Relaxed structures from a DFT study of these cases:
- HfCl4 adsorbed on a full inhibitor layer of trimethoxy(phenyl)silane (bound by SiPh(OMe)3 → SiC9H13O3* + ½ H2; 1.3 per nm²) on bare W(110)
- the reaction HfCl4 → HfCl3* + Cl* at a full inhibitor layer of trimethoxy(phenyl)silane (bound by SiPh(OMe)3 → SiC9H13O3* + ½ H2; 1.3 per nm²) on bare W(110)
- the reaction [C3H9O3Si]* + HfCl4 → Cl* + [C3H9O3Si]HfCl3* at a full inhibitor layer of trimethoxy(phenyl)silane (bound by SiPh(OMe)3 → SiC9H13O3* + ½ H2; 1.3 per nm²) on bare W(110)
- HfCl4 adsorbed on a full inhibitor layer of trimethoxy(phenyl)silane (bound by SiPh(OMe)3 → SiC9H13O3* + ½ H2; 1.3 per nm²), less one molecule per cell, on bare W(110)
- the reaction HfCl4 → HfCl3* + Cl* at a full inhibitor layer of trimethoxy(phenyl)silane (bound by SiPh(OMe)3 → SiC9H13O3* + ½ H2; 1.3 per nm²), less one molecule per cell, on bare W(110)

They can include metastable forms and reference structures, such as a clean host or a free molecule. Learned potentials proposed many of the starting structures, and made any amorphous part.

A slab (C9Cl4H13HfO3SiW84), relaxed in r2SCAN+rVV10 with the first 42 atoms held:
115
Lattice="12.9382 0 0 -5.9863 11.47 0 0 0 25" pbc="T T F"
W 3.862 0.273 6
W 11.586 0.819 6
W 6.373 1.365 6
W 1.159 1.912 6
W 8.883 2.458 6
W 3.669 3.004 6
W -1.545 3.55 6
W 6.179 4.096 6
W 0.965 4.643 6
W 8.69 5.189 6
W 3.476 5.735 6
W -1.738 6.281 6
W 5.986 6.827 6
W 0.772 7.374 6
W 8.497 7.92 6
W 3.283 8.466 6
W -1.931 9.012 6
W 5.793 9.558 6
W 0.579 10.104 6
W -4.635 10.651 6
W 3.09 11.197 6
W 0 0 8.235
W 7.724 0.546 8.235
W 2.51 1.092 8.235
W 10.235 1.639 8.235
W 5.021 2.185 8.235
W -0.193 2.731 8.235
W 7.531 3.277 8.235
W 2.317 3.823 8.235
W 10.042 4.37 8.235
W 4.828 4.916 8.235
W -0.386 5.462 8.235
W 7.338 6.008 8.235
W 2.124 6.554 8.235
W -3.09 7.101 8.235
W 4.635 7.647 8.235
W -0.579 8.193 8.235
W 7.145 8.739 8.235
W 1.931 9.285 8.235
W -3.283 9.832 8.235
W 4.441 10.378 8.235
W -0.772 10.924 8.235
W 3.88 0.261 10.446
W 6.165 4.112 10.439
W 11.598 0.832 10.487
W 6.37 1.379 10.461
W 1.159 1.91 10.456
W 8.888 2.459 10.474
W 3.682 3.005 10.473
W -1.571 3.543 10.469
W 0.956 4.652 10.478
W 8.685 5.193 10.474
W 3.463 5.73 10.496
W -1.742 6.264 10.489
W 5.983 6.824 10.474
W 0.77 7.376 10.466
W 8.502 7.924 10.47
W 3.275 8.461 10.481
W -1.931 9.007 10.467
W 5.796 9.566 10.469
W 0.585 10.111 10.468
W -4.627 10.656 10.485
W 3.1 11.21 10.468
W 5.02 2.205 12.601
W 7.502 3.302 12.605
W -0.384 5.484 12.599
W 7.364 6.026 12.618
W -3.08 7.107 12.637
W 4.66 7.683 12.599
W -0.58 8.193 12.623
W 7.169 8.743 12.641
W 1.914 9.288 12.603
W -3.276 9.806 12.641
W 4.435 10.358 12.64
W -0.794 10.903 12.595
W 7.666 0.568 12.689
W 2.539 1.097 12.658
W 10.25 1.595 12.687
W -0.155 2.746 12.672
W 2.353 3.867 12.723
W 4.862 4.959 12.716
W 6.96 11.415 12.727
W 10.003 4.333 12.784
W 2.143 6.59 12.753
C 0.754 1.154 14.344
C 2.167 1.066 14.783
C 2.946 2.281 14.791
C 0.077 2.396 14.782
C 0.835 3.61 14.816
C 2.297 3.599 14.891
Hf 8.454 2.491 15.049
O 4.716 5.134 14.977
O 2.301 6.463 14.981
Cl 10.32 0.848 15.118
Cl 7.186 0.244 15.155
H 3.974 2.225 15.164
H 0.331 4.5 15.199
H 2.53 0.189 15.307
H -0.851 2.361 15.331
Cl 10.122 4.355 15.348
H 6.661 5.676 15.376
Si 3.121 5.094 15.485
H 5.474 7.008 15.501
H 2.272 8.443 15.572
C 5.662 5.953 15.717
H 0.714 7.578 15.69
C 1.788 7.506 15.856
H 5.565 5.742 16.779
Cl 7.092 3.225 16.867
H 2.016 7.247 16.887
O 3.141 5.269 17.104
H 2.76 3.331 17.769
H 4.461 3.85 17.88
C 3.422 4.175 17.981
H 3.25 4.517 19

A slab (C9Cl4H13HfO3SiW84), relaxed in r2SCAN+rVV10 with the first 42 atoms held:
115
Lattice="12.9382 0 0 -5.9863 11.47 0 0 0 25" pbc="T T F"
W 3.862 0.273 6
W 11.586 0.819 6
W 6.373 1.365 6
W 1.159 1.912 6
W 8.883 2.458 6
W 3.669 3.004 6
W -1.545 3.55 6
W 6.179 4.096 6
W 0.965 4.643 6
W 8.69 5.189 6
W 3.476 5.735 6
W -1.738 6.281 6
W 5.986 6.827 6
W 0.772 7.374 6
W 8.497 7.92 6
W 3.283 8.466 6
W -1.931 9.012 6
W 5.793 9.558 6
W 0.579 10.104 6
W -4.635 10.651 6
W 3.09 11.197 6
W 0 0 8.235
W 7.724 0.546 8.235
W 2.51 1.092 8.235
W 10.235 1.639 8.235
W 5.021 2.185 8.235
W -0.193 2.731 8.235
W 7.531 3.277 8.235
W 2.317 3.823 8.235
W 10.042 4.37 8.235
W 4.828 4.916 8.235
W -0.386 5.462 8.235
W 7.338 6.008 8.235
W 2.124 6.554 8.235
W -3.09 7.101 8.235
W 4.635 7.647 8.235
W -0.579 8.193 8.235
W 7.145 8.739 8.235
W 1.931 9.285 8.235
W -3.283 9.832 8.235
W 4.441 10.378 8.235
W -0.772 10.924 8.235
W 3.875 0.27 10.442
W 11.581 0.83 10.465
W 6.371 1.371 10.473
W 1.156 1.909 10.458
W 8.878 2.464 10.461
W 3.674 3.008 10.482
W -1.557 3.554 10.45
W 6.18 4.106 10.471
W 0.966 4.646 10.483
W 8.691 5.2 10.476
W 3.476 5.736 10.533
W -1.718 6.281 10.465
W 5.978 6.825 10.511
W 0.782 7.376 10.473
W 8.513 7.912 10.463
W 3.291 8.459 10.5
W -1.926 9.004 10.469
W 5.786 9.558 10.469
W 0.586 10.101 10.46
W -4.617 10.652 10.461
W 3.086 11.2 10.464
W 7.692 0.556 12.6
W 10.211 1.671 12.627
W 5.034 2.193 12.603
W 7.531 3.289 12.629
W 10.035 4.352 12.596
W -0.402 5.477 12.601
W 7.326 5.944 12.642
W -0.588 8.204 12.633
W 1.892 9.3 12.607
W -3.222 9.873 12.614
W -0.772 10.922 12.608
W 2.532 1.093 12.686
W -0.21 2.731 12.675
W 2.309 3.829 12.742
W -3.061 7.125 12.661
W 7.223 8.755 12.651
W 4.389 10.434 12.67
W 6.948 11.415 12.664
W 4.843 4.931 12.775
W 2.116 6.576 12.758
W 4.666 7.724 12.773
C 0.629 1.057 14.414
Cl 8.193 7.238 14.566
C 2.05 1.015 14.818
C -0.09 2.278 14.821
C 2.779 2.248 14.873
C 0.634 3.516 14.861
C 2.095 3.54 14.931
O 4.594 4.878 15.005
O 2.193 6.391 14.977
Hf 6.172 9.889 15.009
H 3.805 2.215 15.243
H 0.108 4.403 15.221
Cl 4.16 11.272 15.191
H 2.445 0.139 15.319
H -1.066 2.214 15.289
Cl 4.868 7.841 15.389
Si 2.997 5.006 15.476
H 2.047 8.38 15.51
H 6.148 3.677 15.632
H 6.429 5.432 15.776
H 0.583 7.398 15.784
C 5.703 4.634 15.911
C 1.671 7.417 15.858
H 5.329 4.621 16.932
H 2.014 7.226 16.872
Cl 7.656 9.953 16.855
O 3.107 5.147 17.103
H 1.83 3.608 17.698
C 2.143 4.61 18.004
H 1.26 5.253 18.06
H 2.601 4.556 18.991

A slab (C9Cl4H13HfO3SiW84), relaxed in r2SCAN+rVV10 with the first 42 atoms held:
115
Lattice="12.9382 0 0 -5.9863 11.47 0 0 0 25" pbc="T T F"
W 3.862 0.273 6
W 11.586 0.819 6
W 6.373 1.365 6
W 1.159 1.912 6
W 8.883 2.458 6
W 3.669 3.004 6
W -1.545 3.55 6
W 6.179 4.096 6
W 0.965 4.643 6
W 8.69 5.189 6
W 3.476 5.735 6
W -1.738 6.281 6
W 5.986 6.827 6
W 0.772 7.374 6
W 8.497 7.92 6
W 3.283 8.466 6
W -1.931 9.012 6
W 5.793 9.558 6
W 0.579 10.104 6
W -4.635 10.651 6
W 3.09 11.197 6
W 0 0 8.235
W 7.724 0.546 8.235
W 2.51 1.092 8.235
W 10.235 1.639 8.235
W 5.021 2.185 8.235
W -0.193 2.731 8.235
W 7.531 3.277 8.235
W 2.317 3.823 8.235
W 10.042 4.37 8.235
W 4.828 4.916 8.235
W -0.386 5.462 8.235
W 7.338 6.008 8.235
W 2.124 6.554 8.235
W -3.09 7.101 8.235
W 4.635 7.647 8.235
W -0.579 8.193 8.235
W 7.145 8.739 8.235
W 1.931 9.285 8.235
W -3.283 9.832 8.235
W 4.441 10.378 8.235
W -0.772 10.924 8.235
W 3.88 0.261 10.446
W 6.165 4.112 10.439
W 11.598 0.832 10.488
W 6.37 1.379 10.461
W 1.158 1.91 10.456
W 8.888 2.459 10.473
W 3.682 3.005 10.473
W -1.57 3.542 10.47
W 0.956 4.652 10.478
W 8.685 5.193 10.475
W 3.463 5.729 10.497
W -1.742 6.263 10.49
W 5.983 6.824 10.474
W 0.77 7.376 10.466
W 8.502 7.923 10.47
W 3.275 8.461 10.48
W -1.931 9.007 10.468
W 5.796 9.567 10.469
W 0.585 10.111 10.468
W -4.626 10.657 10.485
W 3.1 11.21 10.467
W 5.02 2.207 12.6
W 7.502 3.302 12.604
W -0.384 5.484 12.599
W 7.364 6.025 12.619
W -3.081 7.106 12.637
W 4.661 7.681 12.598
W -0.58 8.194 12.624
W 7.17 8.743 12.64
W 1.914 9.286 12.603
W -3.276 9.806 12.642
W 4.436 10.357 12.639
W -0.793 10.903 12.597
W 7.669 0.569 12.685
W 2.539 1.098 12.658
W 10.249 1.595 12.689
W -0.156 2.747 12.674
W 2.352 3.865 12.724
W 4.862 4.959 12.718
W 6.959 11.416 12.727
W 10.002 4.332 12.785
W 2.143 6.589 12.752
C 0.754 1.153 14.344
C 2.169 1.066 14.781
C 2.945 2.284 14.786
C 0.076 2.393 14.784
C 0.831 3.608 14.82
C 2.293 3.6 14.892
Hf 8.447 2.487 15.047
O 4.711 5.135 14.979
O 2.295 6.462 14.981
Cl 7.168 0.237 15.144
Cl 10.314 0.846 15.12
H 3.974 2.23 15.159
H 0.326 4.498 15.204
H 2.533 0.192 15.308
H -0.853 2.356 15.33
Cl 10.12 4.344 15.35
H 6.656 5.677 15.379
Si 3.117 5.094 15.487
H 5.468 7.009 15.505
H 0.748 7.655 15.643
H 2.355 8.434 15.602
C 5.657 5.953 15.72
C 1.809 7.521 15.851
H 5.561 5.742 16.782
Cl 7.075 3.21 16.862
H 1.979 7.235 16.886
O 3.136 5.274 17.106
H 2.767 3.332 17.767
H 4.458 3.873 17.909
C 3.414 4.185 17.99
H 3.217 4.527 19.005

A slab (C9H13O3SiW84), relaxed in r2SCAN+rVV10 with the first 42 atoms held:
110
Lattice="12.9382 0 0 -5.9863 11.47 0 0 0 27.5" pbc="T T F"
W 3.862 0.273 6
W 11.586 0.819 6
W 6.373 1.365 6
W 1.159 1.912 6
W 8.883 2.458 6
W 3.669 3.004 6
W -1.545 3.55 6
W 6.179 4.096 6
W 0.965 4.643 6
W 8.69 5.189 6
W 3.476 5.735 6
W -1.738 6.281 6
W 5.986 6.827 6
W 0.772 7.374 6
W 8.497 7.92 6
W 3.283 8.466 6
W -1.931 9.012 6
W 5.793 9.558 6
W 0.579 10.104 6
W -4.635 10.651 6
W 3.09 11.197 6
W 0 0 8.235
W 7.724 0.546 8.235
W 2.51 1.092 8.235
W 10.235 1.639 8.235
W 5.021 2.185 8.235
W -0.193 2.731 8.235
W 7.531 3.277 8.235
W 2.317 3.823 8.235
W 10.042 4.37 8.235
W 4.828 4.916 8.235
W -0.386 5.462 8.235
W 7.338 6.008 8.235
W 2.124 6.554 8.235
W -3.09 7.101 8.235
W 4.635 7.647 8.235
W -0.579 8.193 8.235
W 7.145 8.739 8.235
W 1.931 9.285 8.235
W -3.283 9.832 8.235
W 4.441 10.378 8.235
W -0.772 10.924 8.235
W 3.874 0.269 10.443
W -1.555 3.559 10.441
W 11.59 0.826 10.486
W 6.373 1.374 10.473
W 1.156 1.906 10.466
W 8.881 2.456 10.474
W 3.678 3.005 10.477
W 6.182 4.102 10.471
W 0.962 4.651 10.476
W 8.692 5.196 10.47
W 3.467 5.72 10.502
W -1.731 6.286 10.473
W 5.979 6.817 10.476
W 0.775 7.378 10.471
W 8.498 7.923 10.469
W 3.277 8.455 10.476
W -1.932 9.01 10.474
W 5.796 9.563 10.466
W 0.584 10.109 10.47
W -4.63 10.658 10.486
W 3.092 11.2 10.469
W 7.725 0.55 12.648
W 10.215 1.631 12.63
W 5.049 2.188 12.606
W 7.537 3.282 12.632
W 10.032 4.37 12.599
W -0.398 5.489 12.605
W 7.365 6.015 12.623
W -3.086 7.104 12.647
W 4.654 7.681 12.594
W -0.579 8.2 12.632
W 7.162 8.734 12.647
W 1.923 9.31 12.624
W -3.282 9.812 12.63
W 4.428 10.392 12.648
W -0.769 10.915 12.6
W 2.529 1.097 12.671
W -0.198 2.75 12.668
W 2.334 3.85 12.736
W 4.852 4.936 12.748
W 2.129 6.582 12.747
W 6.913 11.409 12.757
C 0.68 1.127 14.369
C 2.091 1.06 14.804
C -0.03 2.352 14.797
C 0.712 3.582 14.833
C 2.841 2.281 14.854
C 2.176 3.586 14.92
O 4.677 5.016 14.985
O 2.288 6.45 14.979
H 3.869 2.237 15.222
H 0.199 4.476 15.196
H 2.474 0.172 15.291
H -0.988 2.283 15.299
Si 3.079 5.054 15.464
H 2.465 8.437 15.518
H 6.559 4.457 15.592
H 6.23 6.208 15.655
H 0.849 7.714 15.738
C 1.921 7.549 15.848
C 5.822 5.215 15.854
H 5.505 5.121 16.889
H 2.187 7.3 16.874
O 3.209 5.179 17.092
H 1.894 3.683 17.706
C 2.215 4.69 17.986
H 1.338 5.346 17.997
H 2.647 4.664 18.986

A slab (C9Cl4H13HfO3SiW84), relaxed in r2SCAN+rVV10 with the first 42 atoms held:
115
Lattice="12.9382 0 0 -5.9863 11.47 0 0 0 25" pbc="T T F"
W 3.862 0.273 6
W 11.586 0.819 6
W 6.373 1.365 6
W 1.159 1.912 6
W 8.883 2.458 6
W 3.669 3.004 6
W -1.545 3.55 6
W 6.179 4.096 6
W 0.965 4.643 6
W 8.69 5.189 6
W 3.476 5.735 6
W -1.738 6.281 6
W 5.986 6.827 6
W 0.772 7.374 6
W 8.497 7.92 6
W 3.283 8.466 6
W -1.931 9.012 6
W 5.793 9.558 6
W 0.579 10.104 6
W -4.635 10.651 6
W 3.09 11.197 6
W 0 0 8.235
W 7.724 0.546 8.235
W 2.51 1.092 8.235
W 10.235 1.639 8.235
W 5.021 2.185 8.235
W -0.193 2.731 8.235
W 7.531 3.277 8.235
W 2.317 3.823 8.235
W 10.042 4.37 8.235
W 4.828 4.916 8.235
W -0.386 5.462 8.235
W 7.338 6.008 8.235
W 2.124 6.554 8.235
W -3.09 7.101 8.235
W 4.635 7.647 8.235
W -0.579 8.193 8.235
W 7.145 8.739 8.235
W 1.931 9.285 8.235
W -3.283 9.832 8.235
W 4.441 10.378 8.235
W -0.772 10.924 8.235
W 3.871 0.264 10.438
W 6.164 4.11 10.441
W 11.598 0.833 10.487
W 6.368 1.369 10.47
W 1.155 1.907 10.459
W 8.895 2.466 10.466
W 3.68 3.005 10.474
W -1.567 3.545 10.466
W 0.959 4.649 10.479
W 8.687 5.195 10.473
W 3.46 5.727 10.501
W -1.736 6.27 10.482
W 5.982 6.819 10.474
W 0.778 7.38 10.475
W 8.498 7.925 10.467
W 3.278 8.452 10.472
W -1.93 9.011 10.471
W 5.795 9.566 10.467
W 0.583 10.105 10.476
W -4.627 10.655 10.485
W 3.093 11.202 10.473
W 7.711 0.632 12.645
W 5.027 2.208 12.602
W 7.511 3.297 12.615
W -0.382 5.477 12.597
W 7.361 6.023 12.618
W -3.087 7.105 12.631
W 4.647 7.683 12.594
W -0.603 8.157 12.627
W 7.168 8.735 12.638
W 1.907 9.3 12.648
W -3.266 9.806 12.639
W 4.449 10.362 12.628
W -0.791 10.89 12.619
W 2.538 1.096 12.656
W 10.25 1.598 12.696
W -0.166 2.742 12.678
W 2.341 3.852 12.732
W 10.016 4.349 12.749
W 4.855 4.953 12.718
W 6.958 11.407 12.728
W 2.135 6.598 12.761
C 0.745 1.129 14.349
Cl 0.912 10.748 14.588
C 2.158 1.044 14.785
C 2.926 2.263 14.805
C 0.053 2.361 14.791
C 0.805 3.58 14.835
C 2.267 3.573 14.905
Hf 8.598 2.649 15.034
O 4.71 5.071 14.98
O 2.289 6.434 15.001
Cl 10.153 0.788 15.213
H 3.956 2.213 15.172
H 0.302 4.471 15.217
H 2.529 0.164 15.295
H -0.874 2.305 15.342
Cl 10.112 4.523 15.379
H 6.689 5.442 15.372
Si 3.112 5.061 15.481
H 5.606 6.834 15.643
H 0.765 7.665 15.626
H 2.404 8.359 15.746
C 5.72 5.755 15.766
C 1.8 7.464 15.9
Cl 6.913 2.582 16.705
H 5.628 5.462 16.809
H 1.878 7.108 16.924
O 3.157 5.228 17.105
H 2.673 3.315 17.776
H 4.406 3.716 17.828
C 3.396 4.113 17.967
H 3.286 4.459 18.993
